Relaxed structures from a DFT study of gaseous CF2I2; name: difluorodiiodomethane

They can include metastable forms and fragments. An ion may have rearranged or come apart. Learned potentials proposed many of the starting structures.

The neutral form of CF2I2 (1 C, 2 F and 2 I atoms, singlet), relaxed in ωB97X-D3(BJ):
5
pbc="F F F"
C -0.158 -0.017 -0.021
F -0.816 -1.173 -0.181
F -1.063 0.97 -0.071
I 0.797 -0.005 1.885
I 1.24 0.226 -1.612

The cation of CF2I2 (1 C, 2 F and 2 I atoms, charge +1, doublet), relaxed in ωB97X-D3(BJ):
5
pbc="F F F"
C -0.302 -0.038 -0.041
F -0.886 -1.194 -0.209
F -1.171 0.937 -0.069
I 0.99 0.023 1.673
I 1.368 0.272 -1.354

The anion of CF2I2 (1 C, 2 F and 2 I atoms, charge -1, doublet), relaxed in ωB97X-D3(BJ):
5
pbc="F F F"
C -0.125 -0.013 -0.015
F -0.814 -1.148 -0.178
F -1.036 0.965 -0.08
I 0.686 -0.035 2.31
I 1.289 0.23 -2.036
